Relaxed surfaces of Al2Mo3O12 (Ia-3d)

Miller indices refer to the conventional cell with roughly a = 12.2 Å. A slab's termination, or an adsorbate's site, needn't be the most stable one. Unless it was free, the lattice is the bulk crystal's, which may come from another functional.

A (110) slab (16 Al, 24 Mo and 96 O atoms), relaxed in r2SCAN+rVV10+U with the first 90 atoms held:
136
Lattice="10.6893 0 0 -3.5631 10.078 0 0 0 34.6237" pbc="T T F"
O 4.338 1.334 11.669
O -0.751 3.713 11.654
O 2.532 6.365 11.654
O -2.557 8.744 11.669
Mo 2.672 1.89 11.857
Mo -0.891 8.188 11.857
O 10.246 0.911 12.373
O 4.594 4.933 12.358
O 7.877 5.145 12.358
O 2.225 9.167 12.373
Mo -0.891 2.519 12.948
Mo 2.672 7.558 12.948
O 2.225 1.583 13.538
O 8.133 2.405 13.523
O 4.338 7.673 13.523
O -0.444 8.495 13.538
Mo 4.454 4.409 14.039
Mo 8.017 5.669 14.039
O 0.188 3.049 14.242
O 5.533 3.024 14.227
O 1.594 7.029 14.242
O 6.938 7.054 14.227
O 2.788 3.969 14.426
O -1.006 6.109 14.426
O 6.683 0.672 15.115
Al 1.782 2.519 15.13
Al 7.126 2.519 15.13
O 7.57 4.367 15.145
O 4.901 5.711 15.145
Al 0 7.558 15.13
Al 5.345 7.558 15.13
O 5.788 9.406 15.115
O 0.775 1.07 15.834
O 1.006 9.008 15.834
O 3.375 1.99 16.018
O 8.72 2.015 16.033
O -1.594 8.088 16.018
O 3.751 8.063 16.033
Mo 9.799 0.63 16.221
Mo 2.672 9.448 16.221
O 6.12 2.634 16.737
O 1.338 3.456 16.722
O 0.444 6.622 16.722
O 6.351 7.444 16.737
Mo 4.454 2.519 17.312
Mo -2.672 7.558 17.312
O 9.659 0.106 17.902
O 4.007 4.128 17.887
O 8.464 5.95 17.887
O 2.812 9.972 17.902
Mo 0.891 3.149 18.403
Mo 0.891 6.929 18.403
O 4.314 1.326 18.606
O -0.775 3.705 18.591
O 2.557 6.373 18.591
O -2.532 8.752 18.606
O 1.031 1.432 18.789
O 0.751 8.646 18.789
Al 0 0 19.494
Al 5.345 0 19.494
O 1.969 4.005 19.509
O 7.314 4.005 19.479
Al -1.782 5.039 19.494
Al 3.563 5.039 19.494
O -0.188 6.073 19.509
O 5.157 6.073 19.479
O 6.375 1.432 20.198
O 6.095 8.646 20.198
O 9.659 1.326 20.382
O 4.57 3.705 20.397
O 7.901 6.373 20.397
O 2.812 8.752 20.382
Mo 6.235 3.149 20.585
Mo 6.235 6.929 20.585
O 4.314 0.106 21.086
O -1.338 4.128 21.101
O 3.12 5.95 21.101
O -2.532 9.972 21.086
Mo -0.891 2.519 21.676
Mo 2.672 7.558 21.676
O 0.775 2.634 22.251
O 6.683 3.456 22.265
O 5.788 6.622 22.265
O 1.006 7.444 22.251
Mo 4.454 0.63 22.767
Mo -2.672 9.448 22.767
O 3.375 2.015 22.955
O 8.72 1.99 22.97
O -1.594 8.063 22.955
O 3.751 8.088 22.97
O 3.967 2.667 6.944
O 4.688 8.106 7.771
O 8.097 1.4 7.87
O 6.318 3.121 8.438
Mo 4.642 2.633 8.486
O 4.629 0.941 9.147
Mo 8.068 2.168 9.362
Mo 4.527 8.137 9.437
O 3.791 3.858 9.57
O 8.416 4.041 9.585
O 2.974 8.938 9.859
O 9.64 1.511 10.001
O 4.47 6.429 10.015
O 5.98 8.973 10.165
O 6.907 1.384 10.524
Al 5.455 0.182 10.595
O 1.576 1.042 10.717
Al 10.625 0.173 10.774
Al 3.592 5.064 10.839
O 0.188 9.057 10.817
Al -1.737 4.963 10.916
O -0.884 6.485 11.189
O 2.488 3.627 11.646
O 6.317 9.043 22.977
O 6.062 1.191 23.434
Al 7.212 2.503 23.707
Al 1.597 2.522 23.85
Al 5.331 7.523 23.784
O 0.432 9.401 23.806
O 1.324 0.687 23.907
Al -0.135 7.393 24.029
O -0.784 5.624 24.099
O 2.441 3.969 24.459
O 0.007 3.005 24.622
O 4.337 6.24 24.609
O 1.472 6.814 24.765
O 7.903 3.316 25.039
O 6.534 7.737 25.053
Mo 2.745 5.617 25.187
Mo -1.136 4.268 25.261
O -1.126 7.919 25.477
Mo 7.973 7.343 26.138
O 8.071 5.6 26.186
O -0.402 4.497 26.754
O 2.828 5.476 26.853
O 7.715 7.969 27.68

A (100) slab (16 Al, 24 Mo and 96 O atoms), relaxed in r2SCAN+rVV10+U with the first 76 atoms held:
136
Lattice="12.343 0 0 0 12.343 0 0 0 29.566" pbc="T T F"
Mo 1.543 0 11.697
Mo 7.714 0 11.697
Al 3.086 3.086 11.697
Al 9.257 3.086 11.697
Mo 4.629 6.171 11.697
Mo 10.8 6.171 11.697
Al 3.086 9.257 11.697
Al 9.257 9.257 11.697
O 2.598 1.321 12.206
O 11.021 2.577 12.185
O 1.321 3.594 12.185
O 9.745 4.85 12.206
O 3.573 7.493 12.206
O 7.493 8.749 12.185
O 4.85 9.766 12.185
O 8.77 11.021 12.206
O 6.659 0.509 13.019
O 5.684 5.663 13.019
O 11.855 6.68 13.019
O 0.487 11.834 13.019
Mo 0 3.086 13.24
Mo 6.171 9.257 13.24
O 8.749 2.598 13.461
O 3.594 3.573 13.461
O 9.766 8.77 13.461
O 2.577 9.745 13.461
O 10.579 0.487 14.274
O 0.509 1.764 14.295
O 11.834 4.407 14.295
O 1.764 5.684 14.274
O 7.936 6.659 14.274
O 5.663 7.936 14.295
O 6.68 10.579 14.295
O 4.407 11.855 14.274
Al 0 0 14.783
Al 6.171 0 14.783
Mo 9.257 1.543 14.783
Mo 3.086 4.629 14.783
Al 0 6.171 14.783
Al 6.171 6.171 14.783
Mo 9.257 7.714 14.783
Mo 3.086 10.8 14.783
O 7.936 0.487 15.292
O 5.663 1.764 15.27
O 6.68 4.407 15.27
O 4.407 5.684 15.292
O 10.579 6.659 15.292
O 0.509 7.936 15.27
O 11.834 10.579 15.27
O 1.764 11.855 15.292
O 9.766 2.598 16.104
O 2.577 3.573 16.104
O 8.749 8.77 16.104
O 3.594 9.745 16.104
Mo 6.171 3.086 16.326
Mo 0 9.257 16.326
O 11.855 0.509 16.547
O 0.487 5.663 16.547
O 6.659 6.68 16.547
O 5.684 11.834 16.547
O 3.573 1.321 17.36
O 7.493 2.577 17.381
O 4.85 3.594 17.381
O 8.77 4.85 17.36
O 2.598 7.493 17.36
O 11.021 8.749 17.381
O 1.321 9.766 17.381
O 9.745 11.021 17.36
Mo 4.629 0 17.869
Mo 10.8 0 17.869
Al 3.086 3.086 17.869
Al 9.257 3.086 17.869
Mo 1.543 6.171 17.869
Mo 7.714 6.171 17.869
Al 3.086 9.257 17.869
Al 9.257 9.257 17.869
O 8.992 3.702 7.147
O 2.82 8.64 7.147
O 10.964 5.573 7.955
O 4.792 6.77 7.955
Mo 9.348 4.793 8.364
Mo 3.177 7.55 8.364
O 7.909 5.964 8.499
O 1.737 6.379 8.499
Al 6.157 6.007 8.791
Al 12.328 6.336 8.791
O 5.751 4.324 8.912
O 11.922 8.019 8.912
O 6.725 1.735 9.157
O 0.553 10.608 9.157
O 9.551 3.874 9.862
O 3.379 8.469 9.862
Mo 6.099 2.981 10.082
Mo 12.27 9.362 10.082
O 11.949 5.681 10.421
O 5.778 6.662 10.421
O 0.587 0.646 10.456
O 6.758 11.697 10.456
O 4.496 2.491 10.799
O 10.667 9.852 10.799
O 3.565 4.861 11.148
O 9.736 7.482 11.148
O 8.783 1.373 11.167
O 2.612 10.97 11.167
O 7.33 3.527 11.252
O 1.159 8.816 11.252
O 1.159 2.644 18.314
O 7.33 9.699 18.314
O 9.736 1.31 18.418
O 2.612 4.799 18.399
O 8.783 7.544 18.399
O 3.565 11.033 18.418
O 10.667 3.681 18.767
O 4.496 8.662 18.767
O 5.778 0.491 19.145
O 6.758 5.525 19.11
O 0.587 6.818 19.11
O 11.949 11.852 19.145
Mo 12.27 3.19 19.484
Mo 6.099 9.153 19.484
O 3.379 2.297 19.704
O 9.551 10.046 19.704
O 0.553 4.437 20.409
O 6.725 7.906 20.409
O 11.922 1.848 20.654
O 5.751 10.495 20.654
Al 12.328 0.164 20.775
Al 6.157 12.179 20.775
O 1.737 0.208 21.067
O 7.909 12.135 21.067
Mo 3.177 1.379 21.201
Mo 9.348 10.964 21.201
O 4.792 0.599 21.611
O 10.964 11.744 21.611
O 2.82 2.469 22.419
O 8.992 9.874 22.419

A (100) slab (24 Al, 36 Mo and 144 O atoms), relaxed in r2SCAN+rVV10+U with the first 76 atoms held:
204
Lattice="12.343 0 0 0 12.343 0 0 0 35.7375" pbc="T T F"
Al 0 0 14.783
Al 6.171 0 14.783
Mo 9.257 1.543 14.783
Mo 3.086 4.629 14.783
Al 0 6.171 14.783
Al 6.171 6.171 14.783
Mo 9.257 7.714 14.783
Mo 3.086 10.8 14.783
O 7.936 0.487 15.292
O 5.663 1.764 15.27
O 6.68 4.407 15.27
O 4.407 5.684 15.292
O 10.579 6.659 15.292
O 0.509 7.936 15.27
O 11.834 10.579 15.27
O 1.764 11.855 15.292
O 9.766 2.598 16.104
O 2.577 3.573 16.104
O 8.749 8.77 16.104
O 3.594 9.745 16.104
Mo 6.171 3.086 16.326
Mo 0 9.257 16.326
O 11.855 0.509 16.547
O 0.487 5.663 16.547
O 6.659 6.68 16.547
O 5.684 11.834 16.547
O 3.573 1.321 17.36
O 7.493 2.577 17.381
O 4.85 3.594 17.381
O 8.77 4.85 17.36
O 2.598 7.493 17.36
O 11.021 8.749 17.381
O 1.321 9.766 17.381
O 9.745 11.021 17.36
Mo 4.629 0 17.869
Mo 10.8 0 17.869
Al 3.086 3.086 17.869
Al 9.257 3.086 17.869
Mo 1.543 6.171 17.869
Mo 7.714 6.171 17.869
Al 3.086 9.257 17.869
Al 9.257 9.257 17.869
O 9.745 1.321 18.377
O 1.321 2.577 18.356
O 11.021 3.594 18.356
O 2.598 4.85 18.377
O 8.77 7.493 18.377
O 4.85 8.749 18.356
O 7.493 9.766 18.356
O 3.573 11.021 18.377
O 5.684 0.509 19.19
O 6.659 5.663 19.19
O 0.487 6.68 19.19
O 11.855 11.834 19.19
Mo 0 3.086 19.412
Mo 6.171 9.257 19.412
O 3.594 2.598 19.633
O 8.749 3.573 19.633
O 2.577 8.77 19.633
O 9.766 9.745 19.633
O 1.764 0.487 20.446
O 10.579 5.684 20.446
O 4.407 6.659 20.446
O 7.936 11.855 20.446
O 11.834 1.764 20.467
O 0.509 4.407 20.467
O 6.68 7.936 20.467
O 5.663 10.579 20.467
Al 0 0 20.954
Al 6.171 0 20.954
Mo 3.086 1.543 20.954
Mo 9.257 4.629 20.954
Al 0 6.171 20.954
Al 6.171 6.171 20.954
Mo 3.086 7.714 20.954
Mo 9.257 10.8 20.954
O 8.883 3.762 7.107
O 2.712 8.581 7.107
O 10.82 5.647 7.967
O 4.649 6.696 7.967
Mo 9.214 4.84 8.345
Mo 3.042 7.503 8.345
O 7.771 5.992 8.478
O 1.599 6.351 8.478
Al 6.028 5.979 8.816
Al 12.2 6.364 8.816
O 5.696 4.272 8.946
O 11.868 8.071 8.946
O 6.644 1.648 9.235
O 0.473 10.695 9.235
O 9.389 3.907 9.84
O 3.217 8.436 9.84
Mo 6.028 2.93 10.121
Mo 12.199 9.413 10.121
O 11.847 5.684 10.43
O 5.676 6.659 10.43
O 0.848 0.814 10.483
O 7.019 11.529 10.483
O 4.477 2.415 10.882
O 10.649 9.928 10.882
O 8.832 1.374 11.107
O 2.661 10.969 11.107
O 7.249 3.476 11.309
O 3.581 4.784 11.257
O 9.752 7.559 11.257
O 1.078 8.867 11.309
Al 9.094 3.107 11.629
Al 2.922 9.236 11.629
Mo 1.678 0.013 11.718
Mo 4.551 6.169 11.741
Mo 10.722 6.174 11.741
Mo 7.85 12.33 11.718
Al 3.174 2.968 11.96
Al 9.345 9.375 11.96
O 10.989 2.734 12.068
O 1.416 3.496 12.145
O 7.587 8.847 12.145
O 4.818 9.609 12.068
O 9.607 4.897 12.214
O 3.436 7.446 12.214
O 2.765 1.262 12.413
O 8.936 11.081 12.413
O 6.671 0.47 12.992
O 5.612 5.659 13.045
O 11.784 6.684 13.045
O 0.5 11.873 12.992
Mo 12.335 3.077 13.147
Mo 6.163 9.266 13.147
O 8.767 2.592 13.451
O 2.596 9.751 13.451
O 3.751 3.54 13.558
O 9.922 8.803 13.558
O 11.874 4.42 14.203
O 1.771 5.674 14.239
O 7.942 6.669 14.239
O 5.702 7.923 14.203
O 10.575 0.486 14.287
O 0.433 1.789 14.262
O 6.604 10.554 14.262
O 4.404 11.857 14.287
O 4.404 0.486 21.45
O 6.604 1.789 21.476
O 5.702 4.42 21.535
O 7.942 5.674 21.498
O 1.771 6.669 21.498
O 11.874 7.923 21.535
O 0.433 10.554 21.476
O 10.575 11.857 21.45
O 9.922 3.54 22.179
O 3.751 8.803 22.179
O 2.596 2.592 22.287
O 8.767 9.751 22.287
Mo 6.163 3.077 22.591
Mo 12.335 9.266 22.591
O 0.5 0.47 22.745
O 11.784 5.659 22.692
O 5.612 6.684 22.692
O 6.671 11.873 22.745
O 8.936 1.262 23.325
O 2.765 11.081 23.325
O 3.436 4.897 23.523
O 9.607 7.446 23.523
O 7.587 3.496 23.592
O 1.416 8.847 23.592
O 4.818 2.734 23.67
O 10.989 9.609 23.67
Al 9.345 2.968 23.778
Al 3.174 9.375 23.778
Mo 7.85 0.013 24.02
Mo 4.551 6.174 23.997
Mo 10.722 6.169 23.997
Mo 1.678 12.33 24.02
Al 2.922 3.107 24.108
Al 9.094 9.236 24.108
O 1.078 3.476 24.429
O 7.249 8.867 24.429
O 9.752 4.784 24.48
O 3.581 7.559 24.48
O 2.661 1.374 24.631
O 8.832 10.969 24.631
O 10.649 2.415 24.855
O 4.477 9.928 24.855
O 7.019 0.814 25.255
O 5.676 5.684 25.307
O 11.847 6.659 25.307
O 0.848 11.529 25.255
Mo 12.199 2.93 25.617
Mo 6.028 9.413 25.617
O 3.217 3.907 25.898
O 9.389 8.436 25.898
O 0.473 1.648 26.502
O 6.644 10.695 26.502
O 11.868 4.272 26.792
O 5.696 8.071 26.792
Al 12.2 5.979 26.921
Al 6.028 6.364 26.921
O 1.599 5.992 27.26
O 7.771 6.351 27.26
Mo 3.042 4.84 27.393
Mo 9.214 7.503 27.393
O 4.649 5.647 27.771
O 10.82 6.696 27.771
O 2.712 3.762 28.63
O 8.883 8.581 28.63
